Relaxed structures from a DFT study of AsH3 adsorbed on bare Ge(100), with buckled dimers (p(2×2))

They can include metastable forms and reference structures, such as a clean host or a free molecule. Learned potentials proposed many of the starting structures, and made any amorphous part.

A slab (AsGe56H19), relaxed in r2SCAN+rVV10 with the first 32 atoms held:
76
Lattice="11.3135 0 0 0 11.3135 0 0 0 27" pbc="T T F"
H 3.683 0.842 5.007
H 9.322 0.855 5
H 4.815 1.974 5.007
H 10.459 1.992 5
H 0.855 3.665 5
H 6.498 3.683 5.007
H 1.992 4.802 5
H 7.63 4.815 5.007
H 3.665 6.511 5
H 9.34 6.498 5.007
H 4.802 7.649 5
H 10.472 7.63 5.007
H 0.842 9.34 5.007
H 6.511 9.322 5
H 1.974 10.472 5.007
H 7.649 10.459 5
Ge 2.828 0 5.938
Ge 8.485 0 5.938
Ge 0 2.828 5.938
Ge 5.657 2.828 5.938
Ge 2.828 5.657 5.938
Ge 8.485 5.657 5.938
Ge 0 8.485 5.938
Ge 5.657 8.485 5.938
Ge 1.414 1.414 7.353
Ge 7.071 1.414 7.353
Ge 4.243 4.243 7.353
Ge 9.899 4.243 7.353
Ge 1.414 7.071 7.353
Ge 7.071 7.071 7.353
Ge 4.243 9.899 7.353
Ge 9.899 9.899 7.353
Ge 11.304 0.013 8.757
Ge 8.527 2.785 8.763
Ge 2.786 2.871 8.759
Ge 0.009 5.648 8.761
Ge 5.643 5.666 8.756
Ge 2.871 8.443 8.763
Ge 8.443 8.527 8.76
Ge 5.668 11.302 8.762
Ge 4.223 1.435 10.08
Ge 7.084 4.226 10.077
Ge 9.879 7.092 10.082
Ge 1.431 9.885 10.079
Ge 9.919 1.387 10.264
Ge 1.395 4.26 10.26
Ge 4.267 7.049 10.264
Ge 7.052 9.916 10.264
Ge 5.66 2.822 11.467
Ge 8.486 5.642 11.451
Ge 0.015 8.484 11.455
Ge 2.835 11.311 11.467
Ge 0.003 2.822 11.717
Ge 2.832 5.652 11.718
Ge 5.675 8.469 11.727
Ge 8.499 11.293 11.727
Ge 9.736 4.224 13.007
Ge 1.431 7.231 13.011
Ge 1.563 1.431 13.059
Ge 7.113 1.558 13.056
Ge 4.218 4.088 13.06
Ge 7.252 7.088 13.066
Ge 9.873 9.712 13.07
Ge 4.097 9.856 13.057
Ge 4.974 0.681 13.849
Ge 6.366 4.951 13.831
Ge 0.699 10.595 13.828
Ge 10.693 6.275 14.003
Ge 8.064 3.272 14.64
Ge 2.381 8.906 14.642
Ge 3.276 2.373 14.652
Ge 8.932 8.029 14.722
H 1.397 4.252 15.912
As 0.336 5.304 16.133
H 10.751 4.566 17.085
H 1.057 6.196 17.103

A slab (AsGe56H19), relaxed in r2SCAN+rVV10 with the first 32 atoms held:
76
Lattice="11.3135 0 0 0 11.3135 0 0 0 27" pbc="T T F"
H 3.683 0.842 5.007
H 9.322 0.855 5
H 4.815 1.974 5.007
H 10.459 1.992 5
H 0.855 3.665 5
H 6.498 3.683 5.007
H 1.992 4.802 5
H 7.63 4.815 5.007
H 3.665 6.511 5
H 9.34 6.498 5.007
H 4.802 7.649 5
H 10.472 7.63 5.007
H 0.842 9.34 5.007
H 6.511 9.322 5
H 1.974 10.472 5.007
H 7.649 10.459 5
Ge 2.828 0 5.938
Ge 8.485 0 5.938
Ge 0 2.828 5.938
Ge 5.657 2.828 5.938
Ge 2.828 5.657 5.938
Ge 8.485 5.657 5.938
Ge 0 8.485 5.938
Ge 5.657 8.485 5.938
Ge 1.414 1.414 7.353
Ge 7.071 1.414 7.353
Ge 4.243 4.243 7.353
Ge 9.899 4.243 7.353
Ge 1.414 7.071 7.353
Ge 7.071 7.071 7.353
Ge 4.243 9.899 7.353
Ge 9.899 9.899 7.353
Ge 11.3 0.009 8.757
Ge 8.528 2.787 8.763
Ge 2.785 2.871 8.759
Ge 0.011 5.646 8.762
Ge 5.648 5.671 8.757
Ge 2.87 8.443 8.763
Ge 8.442 8.527 8.759
Ge 5.665 11.305 8.76
Ge 4.221 1.437 10.081
Ge 7.09 4.231 10.077
Ge 9.88 7.092 10.081
Ge 1.428 9.883 10.078
Ge 9.925 1.394 10.264
Ge 1.396 4.261 10.266
Ge 4.263 7.046 10.264
Ge 7.053 9.918 10.261
Ge 5.671 2.83 11.451
Ge 8.494 5.654 11.468
Ge 0.003 8.479 11.467
Ge 2.83 11.3 11.454
Ge 0.018 2.815 11.728
Ge 2.842 5.641 11.728
Ge 5.661 8.48 11.717
Ge 8.491 11.31 11.717
Ge 7.088 1.576 13.007
Ge 4.08 9.88 13.009
Ge 1.599 1.438 13.068
Ge 4.222 4.061 13.066
Ge 9.753 4.2 13.061
Ge 7.225 7.094 13.059
Ge 1.453 7.216 13.059
Ge 9.879 9.748 13.059
Ge 6.36 4.945 13.829
Ge 0.715 10.612 13.828
Ge 10.628 6.34 13.853
Ge 5.034 0.621 13.998
Ge 8.038 3.248 14.642
Ge 2.406 8.93 14.642
Ge 3.282 2.379 14.72
Ge 8.936 8.037 14.655
H 7.086 9.942 15.897
As 6.016 10.984 16.124
H 6.742 0.581 17.073
H 5.144 10.245 17.1

A slab (AsGe56H19), relaxed in r2SCAN+rVV10 with the first 32 atoms held:
76
Lattice="11.3135 0 0 0 11.3135 0 0 0 27" pbc="T T F"
H 3.683 0.842 5.007
H 9.322 0.855 5
H 4.815 1.974 5.007
H 10.459 1.992 5
H 0.855 3.665 5
H 6.498 3.683 5.007
H 1.992 4.802 5
H 7.63 4.815 5.007
H 3.665 6.511 5
H 9.34 6.498 5.007
H 4.802 7.649 5
H 10.472 7.63 5.007
H 0.842 9.34 5.007
H 6.511 9.322 5
H 1.974 10.472 5.007
H 7.649 10.459 5
Ge 2.828 0 5.938
Ge 8.485 0 5.938
Ge 0 2.828 5.938
Ge 5.657 2.828 5.938
Ge 2.828 5.657 5.938
Ge 8.485 5.657 5.938
Ge 0 8.485 5.938
Ge 5.657 8.485 5.938
Ge 1.414 1.414 7.353
Ge 7.071 1.414 7.353
Ge 4.243 4.243 7.353
Ge 9.899 4.243 7.353
Ge 1.414 7.071 7.353
Ge 7.071 7.071 7.353
Ge 4.243 9.899 7.353
Ge 9.899 9.899 7.353
Ge 11.303 0.01 8.762
Ge 8.528 2.785 8.759
Ge 2.785 2.871 8.762
Ge 0.013 5.648 8.757
Ge 5.647 5.666 8.76
Ge 2.87 8.443 8.759
Ge 8.442 8.528 8.763
Ge 5.666 11.3 8.757
Ge 4.225 1.429 10.076
Ge 7.093 4.221 10.079
Ge 9.885 7.089 10.077
Ge 1.435 9.879 10.083
Ge 9.918 1.395 10.265
Ge 1.389 4.263 10.264
Ge 4.26 7.053 10.261
Ge 7.05 9.925 10.264
Ge 2.822 0.005 11.468
Ge 5.644 2.83 11.451
Ge 8.484 5.67 11.451
Ge 11.308 8.491 11.469
Ge 8.472 0.017 11.727
Ge 11.296 2.841 11.727
Ge 2.822 5.662 11.718
Ge 5.652 8.492 11.718
Ge 4.224 4.08 13.007
Ge 7.234 7.09 13.007
Ge 1.559 1.455 13.061
Ge 7.093 1.597 13.064
Ge 9.716 4.22 13.065
Ge 1.435 7.225 13.061
Ge 9.858 9.755 13.061
Ge 4.088 9.878 13.061
Ge 4.955 0.713 13.829
Ge 10.6 6.358 13.83
Ge 0.687 10.626 13.853
Ge 6.273 5.04 13.998
Ge 3.277 2.409 14.642
Ge 8.904 8.036 14.642
Ge 8.031 3.282 14.713
Ge 2.381 8.932 14.662
As 5.357 5.957 16.197
H 3.881 5.807 16.426
H 5.486 7.435 16.421
H 5.858 5.467 17.529

A slab (AsGe56H19), relaxed in r2SCAN+rVV10 with the first 32 atoms held:
76
Lattice="11.3135 0 0 0 11.3135 0 0 0 27" pbc="T T F"
H 3.683 0.842 5.007
H 9.322 0.855 5
H 4.815 1.974 5.007
H 10.459 1.992 5
H 0.855 3.665 5
H 6.498 3.683 5.007
H 1.992 4.802 5
H 7.63 4.815 5.007
H 3.665 6.511 5
H 9.34 6.498 5.007
H 4.802 7.649 5
H 10.472 7.63 5.007
H 0.842 9.34 5.007
H 6.511 9.322 5
H 1.974 10.472 5.007
H 7.649 10.459 5
Ge 2.828 0 5.938
Ge 8.485 0 5.938
Ge 0 2.828 5.938
Ge 5.657 2.828 5.938
Ge 2.828 5.657 5.938
Ge 8.485 5.657 5.938
Ge 0 8.485 5.938
Ge 5.657 8.485 5.938
Ge 1.414 1.414 7.353
Ge 7.071 1.414 7.353
Ge 4.243 4.243 7.353
Ge 9.899 4.243 7.353
Ge 1.414 7.071 7.353
Ge 7.071 7.071 7.353
Ge 4.243 9.899 7.353
Ge 9.899 9.899 7.353
Ge 11.302 0.011 8.761
Ge 8.527 2.786 8.759
Ge 2.785 2.871 8.763
Ge 0.013 5.648 8.757
Ge 5.648 5.666 8.76
Ge 2.871 8.443 8.759
Ge 8.443 8.528 8.763
Ge 5.666 11.3 8.757
Ge 4.224 1.427 10.078
Ge 7.092 4.221 10.081
Ge 9.886 7.088 10.078
Ge 1.434 9.879 10.08
Ge 9.917 1.396 10.264
Ge 1.388 4.263 10.264
Ge 4.26 7.053 10.26
Ge 7.05 9.925 10.264
Ge 2.82 0.003 11.467
Ge 5.642 2.829 11.453
Ge 8.484 5.671 11.453
Ge 11.31 8.492 11.467
Ge 8.471 0.019 11.727
Ge 11.295 2.843 11.727
Ge 2.822 5.661 11.717
Ge 5.652 8.491 11.717
Ge 4.223 4.08 13.008
Ge 7.232 7.09 13.008
Ge 1.558 1.455 13.058
Ge 7.092 1.598 13.067
Ge 9.715 4.221 13.067
Ge 1.435 7.224 13.06
Ge 9.858 9.755 13.058
Ge 4.089 9.878 13.059
Ge 4.953 0.713 13.829
Ge 10.6 6.36 13.829
Ge 0.682 10.631 13.855
Ge 6.275 5.037 13.999
Ge 3.273 2.407 14.641
Ge 8.906 8.04 14.641
Ge 8.033 3.281 14.719
Ge 2.378 8.935 14.655
H 4.259 7.051 15.925
As 5.318 5.994 16.133
H 4.598 5.094 17.095
H 6.22 6.72 17.09

A slab (AsGe56H19), relaxed in r2SCAN+rVV10 with the first 32 atoms held:
76
Lattice="11.3135 0 0 0 11.3135 0 0 0 27" pbc="T T F"
H 3.683 0.842 5.007
H 9.322 0.855 5
H 4.815 1.974 5.007
H 10.459 1.992 5
H 0.855 3.665 5
H 6.498 3.683 5.007
H 1.992 4.802 5
H 7.63 4.815 5.007
H 3.665 6.511 5
H 9.34 6.498 5.007
H 4.802 7.649 5
H 10.472 7.63 5.007
H 0.842 9.34 5.007
H 6.511 9.322 5
H 1.974 10.472 5.007
H 7.649 10.459 5
Ge 2.828 0 5.938
Ge 8.485 0 5.938
Ge 0 2.828 5.938
Ge 5.657 2.828 5.938
Ge 2.828 5.657 5.938
Ge 8.485 5.657 5.938
Ge 0 8.485 5.938
Ge 5.657 8.485 5.938
Ge 1.414 1.414 7.353
Ge 7.071 1.414 7.353
Ge 4.243 4.243 7.353
Ge 9.899 4.243 7.353
Ge 1.414 7.071 7.353
Ge 7.071 7.071 7.353
Ge 4.243 9.899 7.353
Ge 9.899 9.899 7.353
Ge 11.306 0.011 8.758
Ge 8.53 2.784 8.763
Ge 2.785 2.872 8.758
Ge 0.009 5.647 8.761
Ge 5.646 5.665 8.758
Ge 2.873 8.441 8.763
Ge 8.439 8.531 8.757
Ge 5.666 11.304 8.762
Ge 4.221 1.437 10.082
Ge 7.086 4.221 10.079
Ge 9.875 7.096 10.073
Ge 1.437 9.885 10.078
Ge 9.924 1.39 10.265
Ge 1.396 4.261 10.262
Ge 4.267 7.046 10.265
Ge 7.051 9.919 10.264
Ge 2.835 -0.001 11.472
Ge 5.658 2.823 11.472
Ge 8.484 5.653 11.451
Ge 0.004 8.487 11.451
Ge 0.007 2.824 11.722
Ge 2.832 5.65 11.722
Ge 5.668 8.474 11.723
Ge 8.496 11.302 11.723
Ge 9.739 4.224 13.017
Ge 1.432 7.231 13.015
Ge 1.57 1.438 13.069
Ge 7.115 1.56 13.058
Ge 4.218 4.087 13.069
Ge 7.243 7.097 13.063
Ge 9.873 9.727 13.063
Ge 4.096 9.854 13.059
Ge 4.981 0.674 13.844
Ge 6.367 4.956 13.835
Ge 0.7 10.603 13.834
Ge 10.658 6.312 13.916
Ge 8.066 3.275 14.649
Ge 2.381 8.903 14.649
Ge 3.294 2.362 14.668
Ge 8.924 8.046 14.708
H 0.382 3.733 15.539
H 1.931 5.269 15.522
H 11.142 5.842 15.903
As 0.853 4.817 16.488

A slab (AsGe56H19), relaxed in r2SCAN+rVV10 with the first 32 atoms held:
76
Lattice="11.3135 0 0 0 11.3135 0 0 0 27" pbc="T T F"
H 3.683 0.842 5.007
H 9.322 0.855 5
H 4.815 1.974 5.007
H 10.459 1.992 5
H 0.855 3.665 5
H 6.498 3.683 5.007
H 1.992 4.802 5
H 7.63 4.815 5.007
H 3.665 6.511 5
H 9.34 6.498 5.007
H 4.802 7.649 5
H 10.472 7.63 5.007
H 0.842 9.34 5.007
H 6.511 9.322 5
H 1.974 10.472 5.007
H 7.649 10.459 5
Ge 2.828 0 5.938
Ge 8.485 0 5.938
Ge 0 2.828 5.938
Ge 5.657 2.828 5.938
Ge 2.828 5.657 5.938
Ge 8.485 5.657 5.938
Ge 0 8.485 5.938
Ge 5.657 8.485 5.938
Ge 1.414 1.414 7.353
Ge 7.071 1.414 7.353
Ge 4.243 4.243 7.353
Ge 9.899 4.243 7.353
Ge 1.414 7.071 7.353
Ge 7.071 7.071 7.353
Ge 4.243 9.899 7.353
Ge 9.899 9.899 7.353
Ge 11.309 0.014 8.76
Ge 8.523 2.786 8.758
Ge 2.78 2.877 8.756
Ge 0.001 5.656 8.769
Ge 5.643 5.661 8.76
Ge 2.87 8.447 8.758
Ge 8.447 8.523 8.761
Ge 5.675 11.295 8.756
Ge 4.224 1.431 10.056
Ge 7.103 4.236 10.086
Ge 9.872 7.099 10.106
Ge 1.421 9.867 10.086
Ge 9.922 1.399 10.252
Ge 1.392 4.264 10.265
Ge 4.258 7.048 10.252
Ge 7.058 9.912 10.262
Ge 2.839 0.005 11.443
Ge 5.652 2.816 11.441
Ge 8.505 5.625 11.49
Ge 0.032 8.466 11.49
Ge 11.268 2.868 11.718
Ge 2.788 5.702 11.718
Ge 5.681 8.447 11.709
Ge 8.523 11.289 11.71
Ge 1.453 1.371 12.992
Ge 7.162 1.58 13.018
Ge 4.287 4.202 12.989
Ge 4.076 9.807 13.018
Ge 9.786 4.303 13.09
Ge 7.271 7.118 13.078
Ge 1.354 7.184 13.09
Ge 9.853 9.7 13.079
Ge 5.124 0.532 13.801
Ge 6.438 4.974 13.847
Ge 0.682 10.533 13.851
Ge 3.381 2.276 14.209
Ge 10.756 6.214 14.294
Ge 8.094 3.257 14.648
Ge 2.399 8.876 14.648
Ge 8.953 8.018 14.729
H 11.25 5.72 15.673
As 2.94 2.738 16.566
H 2.874 1.254 16.896
H 4.428 2.782 16.882

A slab (AsGe56H19), relaxed in r2SCAN+rVV10 with the first 32 atoms held:
76
Lattice="11.3135 0 0 0 11.3135 0 0 0 27" pbc="T T F"
H 3.683 0.842 5.007
H 9.322 0.855 5
H 4.815 1.974 5.007
H 10.459 1.992 5
H 0.855 3.665 5
H 6.498 3.683 5.007
H 1.992 4.802 5
H 7.63 4.815 5.007
H 3.665 6.511 5
H 9.34 6.498 5.007
H 4.802 7.649 5
H 10.472 7.63 5.007
H 0.842 9.34 5.007
H 6.511 9.322 5
H 1.974 10.472 5.007
H 7.649 10.459 5
Ge 2.828 0 5.938
Ge 8.485 0 5.938
Ge 0 2.828 5.938
Ge 5.657 2.828 5.938
Ge 2.828 5.657 5.938
Ge 8.485 5.657 5.938
Ge 0 8.485 5.938
Ge 5.657 8.485 5.938
Ge 1.414 1.414 7.353
Ge 7.071 1.414 7.353
Ge 4.243 4.243 7.353
Ge 9.899 4.243 7.353
Ge 1.414 7.071 7.353
Ge 7.071 7.071 7.353
Ge 4.243 9.899 7.353
Ge 9.899 9.899 7.353
Ge 11.3 0.009 8.758
Ge 8.524 2.796 8.756
Ge 2.787 2.868 8.764
Ge 0.018 5.642 8.757
Ge 5.654 5.666 8.766
Ge 2.872 8.439 8.756
Ge 8.442 8.528 8.759
Ge 5.658 11.304 8.762
Ge 4.222 1.433 10.094
Ge 7.087 4.209 10.098
Ge 9.872 7.072 10.068
Ge 1.436 9.878 10.074
Ge 9.916 1.405 10.246
Ge 1.403 4.268 10.268
Ge 4.26 7.052 10.258
Ge 7.047 9.919 10.259
Ge 11.3 8.477 11.436
Ge 5.623 2.843 11.482
Ge 8.468 5.684 11.468
Ge 2.814 11.305 11.479
Ge 8.443 0.054 11.697
Ge 11.3 2.839 11.71
Ge 2.86 5.642 11.73
Ge 5.641 8.498 11.718
Ge 7.085 6.975 13.016
Ge 1.478 7.245 13.022
Ge 9.94 9.876 12.975
Ge 1.578 1.499 13.062
Ge 7.092 1.612 13.08
Ge 4.293 4.129 13.066
Ge 9.696 4.178 13.051
Ge 4.095 9.889 13.074
Ge 4.952 0.734 13.831
Ge 10.74 6.223 13.808
Ge 0.757 10.669 13.86
Ge 8.993 7.973 14.189
Ge 6.199 5.082 14.305
Ge 3.287 2.44 14.644
Ge 8.022 3.294 14.725
Ge 2.395 8.922 14.678
H 8.799 8.236 15.691
H 4.308 6.688 15.88
As 5.521 5.989 16.484
H 4.699 4.747 16.798

A slab (AsGe56H19), relaxed in r2SCAN+rVV10 with the first 32 atoms held:
76
Lattice="11.3135 0 0 0 11.3135 0 0 0 27" pbc="T T F"
H 3.683 0.842 5.007
H 9.322 0.855 5
H 4.815 1.974 5.007
H 10.459 1.992 5
H 0.855 3.665 5
H 6.498 3.683 5.007
H 1.992 4.802 5
H 7.63 4.815 5.007
H 3.665 6.511 5
H 9.34 6.498 5.007
H 4.802 7.649 5
H 10.472 7.63 5.007
H 0.842 9.34 5.007
H 6.511 9.322 5
H 1.974 10.472 5.007
H 7.649 10.459 5
Ge 2.828 0 5.938
Ge 8.485 0 5.938
Ge 0 2.828 5.938
Ge 5.657 2.828 5.938
Ge 2.828 5.657 5.938
Ge 8.485 5.657 5.938
Ge 0 8.485 5.938
Ge 5.657 8.485 5.938
Ge 1.414 1.414 7.353
Ge 7.071 1.414 7.353
Ge 4.243 4.243 7.353
Ge 9.899 4.243 7.353
Ge 1.414 7.071 7.353
Ge 7.071 7.071 7.353
Ge 4.243 9.899 7.353
Ge 9.899 9.899 7.353
Ge 11.305 0.013 8.757
Ge 8.518 2.789 8.755
Ge 2.785 2.872 8.759
Ge 0.007 5.656 8.764
Ge 5.649 5.659 8.765
Ge 2.876 8.44 8.755
Ge 8.445 8.527 8.765
Ge 5.671 11.295 8.76
Ge 4.239 1.442 10.069
Ge 7.104 4.225 10.097
Ge 9.875 7.09 10.097
Ge 1.434 9.875 10.072
Ge 9.909 1.397 10.242
Ge 1.395 4.268 10.26
Ge 4.263 7.053 10.256
Ge 7.046 9.909 10.271
Ge 2.836 0.009 11.436
Ge 5.629 2.844 11.469
Ge 8.465 5.689 11.486
Ge 0.008 8.497 11.477
Ge 8.48 0.013 11.71
Ge 11.258 2.871 11.693
Ge 2.818 5.675 11.717
Ge 5.675 8.447 11.733
Ge 1.437 1.377 12.972
Ge 7.144 1.62 13.046
Ge 4.34 4.232 13.017
Ge 4.07 9.831 13.019
Ge 9.704 4.224 13.078
Ge 7.186 7.017 13.08
Ge 1.428 7.221 13.073
Ge 9.822 9.737 13.061
Ge 5.093 0.575 13.785
Ge 10.586 6.362 13.831
Ge 0.649 10.561 13.862
Ge 3.347 2.317 14.189
Ge 6.237 5.103 14.305
Ge 8.882 8.028 14.645
Ge 8.027 3.288 14.723
Ge 2.394 8.919 14.678
H 5.706 5.583 15.675
As 2.862 2.706 16.552
H 2.828 1.213 16.847
H 4.34 2.786 16.9
